Relaxed surfaces of Ir5Ge7 (I4mm)

Miller indices refer to the conventional cell with roughly a = 8.1 Å, c = 6.2 Å. A slab's termination, or an adsorbate's site, needn't be the most stable one. Unless it was free, the lattice is the bulk crystal's, which may come from another functional.

A (211) slab (21 Ge and 15 Ir atoms), relaxed in RPBE with the first 12 atoms held:
36
Lattice="6.549 0 0 2.1114 10.0348 0 0 0 23.3099" pbc="T T F"
Ge 6.501 9.046 10.305
Ge 1.342 4.583 10.694
Ir 1.858 7.117 10.707
Ir 6.548 0.001 10.999
Ir 3.338 3.217 11.499
Ir 4.388 8.235 11.492
Ge 2.193 0.936 11.655
Ge 3.608 5.878 12.1
Ge 5.395 1.749 12.225
Ir 5.867 4.335 12.283
Ge 6.412 6.825 12.266
Ge 2.129 8.589 13.005
Ge 2.999 4.337 7.228
Ge 4.201 0.266 7.703
Ir 4.908 2.722 7.816
Ir 5.059 5.502 7.967
Ir 7.378 3.95 8.334
Ge 7.267 6.531 8.406
Ir 8.257 8.829 8.503
Ge 6.752 1.292 8.644
Ge 3.885 7.444 8.766
Ge 2.805 2.405 9.153
Ir 4.35 9.95 9.208
Ge 5.071 4.121 9.916
Ge 1.439 3.499 13.528
Ir 3.418 1.524 13.832
Ge 4.959 8.946 13.951
Ir 3.617 4.455 14.137
Ir 5.874 2.692 14.627
Ir 6.975 7.545 14.639
Ge 5.864 5.328 14.833
Ge 2.569 6.377 15.134
Ge 5.066 0.174 15.314
Ge 1.296 1.279 15.275
Ir 2.8 8.909 15.277
Ge 3.681 2.841 16.148

A (211) slab (21 Ge and 15 Ir atoms), relaxed in RPBE with the first 23 atoms held:
36
Lattice="6.549 0 0 2.1114 10.0348 0 0 0 23.3099" pbc="T T F"
Ge 2.999 4.337 5.978
Ge 4.201 0.266 6.453
Ir 4.908 2.722 6.566
Ir 5.059 5.502 6.717
Ir 7.378 3.95 7.084
Ge 7.267 6.531 7.156
Ir 8.257 8.829 7.253
Ge 6.752 1.292 7.394
Ge 3.885 7.444 7.516
Ge 2.805 2.405 7.903
Ir 4.35 9.95 7.958
Ge 5.071 4.121 8.666
Ge 6.501 9.046 9.055
Ge 1.342 4.583 9.444
Ir 1.858 7.117 9.457
Ir 6.548 0.001 9.749
Ir 3.338 3.217 10.249
Ir 4.388 8.235 10.242
Ge 2.193 0.936 10.405
Ge 3.608 5.878 10.85
Ge 5.395 1.749 10.975
Ir 5.867 4.335 11.033
Ge 6.412 6.825 11.016
Ge 2.12 8.596 11.662
Ge 1.434 3.507 12.276
Ir 3.413 1.537 12.591
Ge 4.943 8.933 12.692
Ir 3.613 4.453 12.882
Ir 5.873 2.705 13.38
Ir 6.966 7.545 13.371
Ge 5.856 5.333 13.588
Ge 2.559 6.382 13.861
Ge 5.048 0.169 14.025
Ge 1.282 1.273 13.995
Ir 2.768 8.909 13.96
Ge 3.699 2.856 14.904

A (211) slab (21 Ge and 15 Ir atoms), relaxed in RPBE with the first 23 atoms held:
36
Lattice="6.549 0 0 2.1114 10.0348 0 0 0 23.3099" pbc="T T F"
Ge 3.681 2.841 5.912
Ge 5.066 0.174 6.746
Ge 1.296 1.279 6.785
Ir 2.8 8.909 6.783
Ge 2.569 6.377 6.926
Ge 5.864 5.328 7.227
Ir 5.874 2.692 7.433
Ir 6.975 7.545 7.421
Ir 3.617 4.455 7.923
Ge 4.959 8.946 8.109
Ir 3.418 1.524 8.228
Ge 1.439 3.499 8.531
Ge 2.129 8.589 9.055
Ge 5.395 1.749 9.835
Ir 5.867 4.335 9.777
Ge 6.412 6.825 9.793
Ge 3.608 5.878 9.96
Ge 2.193 0.936 10.405
Ir 3.338 3.217 10.561
Ir 4.388 8.235 10.568
Ir 6.548 0.001 11.061
Ge 1.342 4.583 11.366
Ir 1.858 7.117 11.353
Ge 6.465 9.079 11.703
Ge 5.066 4.124 12.145
Ge 2.791 2.411 12.908
Ir 4.331 9.959 12.854
Ge 3.866 7.45 13.292
Ge 6.733 1.296 13.416
Ir 8.225 8.834 13.535
Ge 7.246 6.539 13.644
Ir 7.364 3.958 13.724
Ir 5.042 5.508 14.093
Ir 4.893 2.726 14.245
Ge 4.185 0.266 14.348
Ge 2.983 4.343 14.831

A (211) slab with H added as an adsorbate (21 Ge, 1 H and 15 Ir atoms), relaxed in RPBE with the first 23 atoms held:
37
Lattice="6.549 0 0 2.1114 10.0348 0 0 0 23.3099" pbc="T T F"
Ge 3.681 2.841 5.912
Ge 5.066 0.174 6.746
Ge 1.296 1.279 6.785
Ir 2.8 8.909 6.783
Ge 2.569 6.377 6.926
Ge 5.864 5.328 7.227
Ir 5.874 2.692 7.433
Ir 6.975 7.545 7.421
Ir 3.617 4.455 7.923
Ge 4.959 8.946 8.109
Ir 3.418 1.524 8.228
Ge 1.439 3.499 8.531
Ge 2.129 8.589 9.055
Ge 5.395 1.749 9.835
Ir 5.867 4.335 9.777
Ge 6.412 6.825 9.793
Ge 3.608 5.878 9.96
Ge 2.193 0.936 10.405
Ir 3.338 3.217 10.561
Ir 4.388 8.235 10.568
Ir 6.548 0.001 11.061
Ge 1.342 4.583 11.366
Ir 1.858 7.117 11.353
Ge 6.493 9.058 11.693
Ge 5.077 4.105 12.135
Ir 4.377 9.933 12.848
Ge 2.801 2.407 12.894
Ge 3.904 7.439 13.277
Ge 6.771 1.294 13.394
Ge 7.253 6.516 13.624
Ir 8.289 8.794 13.638
Ir 7.37 3.935 13.729
Ir 5.053 5.487 14.076
Ir 4.905 2.707 14.249
Ge 4.201 0.291 14.316
Ge 2.999 4.32 14.833
H 2.069 8.738 15.212

A (211) slab with H added as an adsorbate (21 Ge, 1 H and 15 Ir atoms), relaxed in RPBE with the first 23 atoms held:
37
Lattice="6.549 0 0 2.1114 10.0348 0 0 0 23.3099" pbc="T T F"
Ge 2.999 4.337 5.978
Ge 4.201 0.266 6.453
Ir 4.908 2.722 6.566
Ir 5.059 5.502 6.717
Ir 7.378 3.95 7.084
Ge 7.267 6.531 7.156
Ir 8.257 8.829 7.253
Ge 6.752 1.292 7.394
Ge 3.885 7.444 7.516
Ge 2.805 2.405 7.903
Ir 4.35 9.95 7.958
Ge 5.071 4.121 8.666
Ge 6.501 9.046 9.055
Ge 1.342 4.583 9.444
Ir 1.858 7.117 9.457
Ir 6.548 0.001 9.749
Ir 3.338 3.217 10.249
Ir 4.388 8.235 10.242
Ge 2.193 0.936 10.405
Ge 3.608 5.878 10.85
Ge 5.395 1.749 10.975
Ir 5.867 4.335 11.033
Ge 6.412 6.825 11.016
Ge 2.129 8.596 11.656
Ge 1.446 3.536 12.259
Ir 3.399 1.498 12.621
Ge 4.955 8.913 12.691
Ir 3.63 4.454 12.886
Ir 7.018 7.578 13.337
Ir 5.878 2.71 13.352
Ge 5.883 5.351 13.565
Ge 1.243 1.245 13.903
Ge 2.614 6.377 13.89
Ge 5.05 0.135 14.075
Ir 2.804 8.859 14.083
Ge 3.76 2.851 14.904
H 3.901 9.003 15.267

A (211) slab with OH added as an adsorbate (21 Ge, 1 H, 15 Ir and 1 O atoms), relaxed in RPBE with the first 23 atoms held:
38
Lattice="6.549 0 0 2.1114 10.0348 0 0 0 23.3099" pbc="T T F"
Ge 3.681 2.841 5.912
Ge 5.066 0.174 6.746
Ge 1.296 1.279 6.785
Ir 2.8 8.909 6.783
Ge 2.569 6.377 6.926
Ge 5.864 5.328 7.227
Ir 5.874 2.692 7.433
Ir 6.975 7.545 7.421
Ir 3.617 4.455 7.923
Ge 4.959 8.946 8.109
Ir 3.418 1.524 8.228
Ge 1.439 3.499 8.531
Ge 2.129 8.589 9.055
Ge 5.395 1.749 9.835
Ir 5.867 4.335 9.777
Ge 6.412 6.825 9.793
Ge 3.608 5.878 9.96
Ge 2.193 0.936 10.405
Ir 3.338 3.217 10.561
Ir 4.388 8.235 10.568
Ir 6.548 0.001 11.061
Ge 1.342 4.583 11.366
Ir 1.858 7.117 11.353
Ge 6.464 9.087 11.706
Ge 5.054 4.147 12.113
Ir 4.341 9.972 12.866
Ge 2.799 2.42 12.958
Ge 3.867 7.465 13.315
Ge 6.705 1.248 13.367
Ir 8.236 8.81 13.532
Ir 0.885 4.001 13.729
Ge 7.252 6.551 13.67
Ir 5.062 5.521 14.056
Ir 4.976 2.755 14.155
Ge 4.211 0.262 14.36
Ge 3.027 4.428 14.901
O 2.567 4.425 16.675
H 3.369 4.329 17.219

A (211) slab with OH added as an adsorbate (21 Ge, 1 H, 15 Ir and 1 O atoms), relaxed in RPBE with the first 23 atoms held:
38
Lattice="6.549 0 0 2.1114 10.0348 0 0 0 23.3099" pbc="T T F"
Ge 3.681 2.841 5.912
Ge 5.066 0.174 6.746
Ge 1.296 1.279 6.785
Ir 2.8 8.909 6.783
Ge 2.569 6.377 6.926
Ge 5.864 5.328 7.227
Ir 5.874 2.692 7.433
Ir 6.975 7.545 7.421
Ir 3.617 4.455 7.923
Ge 4.959 8.946 8.109
Ir 3.418 1.524 8.228
Ge 1.439 3.499 8.531
Ge 2.129 8.589 9.055
Ge 5.395 1.749 9.835
Ir 5.867 4.335 9.777
Ge 6.412 6.825 9.793
Ge 3.608 5.878 9.96
Ge 2.193 0.936 10.405
Ir 3.338 3.217 10.561
Ir 4.388 8.235 10.568
Ir 6.548 0.001 11.061
Ge 1.342 4.583 11.366
Ir 1.858 7.117 11.353
Ge 6.462 9.096 11.655
Ge 5.065 4.092 12.13
Ge 2.793 2.389 12.923
Ir 4.31 9.969 12.889
Ge 3.835 7.451 13.24
Ge 6.627 1.281 13.411
Ir 8.188 8.817 13.546
Ge 7.207 6.515 13.561
Ir 7.354 3.914 13.715
Ir 5.017 5.524 14.028
Ir 4.855 2.841 14.324
Ge 6.131 9.718 14.482
Ge 2.925 4.441 14.785
O 4.24 1.231 15.71
H 5.028 1.037 16.251

A (211) slab with OH added as an adsorbate (21 Ge, 1 H, 15 Ir and 1 O atoms), relaxed in RPBE with the first 23 atoms held:
38
Lattice="6.549 0 0 2.1114 10.0348 0 0 0 23.3099" pbc="T T F"
Ge 2.999 4.337 5.978
Ge 4.201 0.266 6.453
Ir 4.908 2.722 6.566
Ir 5.059 5.502 6.717
Ir 7.378 3.95 7.084
Ge 7.267 6.531 7.156
Ir 8.257 8.829 7.253
Ge 6.752 1.292 7.394
Ge 3.885 7.444 7.516
Ge 2.805 2.405 7.903
Ir 4.35 9.95 7.958
Ge 5.071 4.121 8.666
Ge 6.501 9.046 9.055
Ge 1.342 4.583 9.444
Ir 1.858 7.117 9.457
Ir 6.548 0.001 9.749
Ir 3.338 3.217 10.249
Ir 4.388 8.235 10.242
Ge 2.193 0.936 10.405
Ge 3.608 5.878 10.85
Ge 5.395 1.749 10.975
Ir 5.867 4.335 11.033
Ge 6.412 6.825 11.016
Ge 2.102 8.575 11.641
Ge 1.445 3.52 12.247
Ir 3.42 1.553 12.665
Ge 4.924 8.863 12.716
Ir 3.611 4.453 12.858
Ir 5.906 2.733 13.374
Ir 6.943 7.49 13.385
Ge 5.849 5.309 13.609
Ge 1.249 1.234 13.923
Ge 2.553 6.359 13.884
Ir 2.717 8.894 13.914
Ge 4.947 0.106 14.119
Ge 3.832 2.909 14.937
O 4.279 0.194 15.848
H 6.947 9.687 16.433
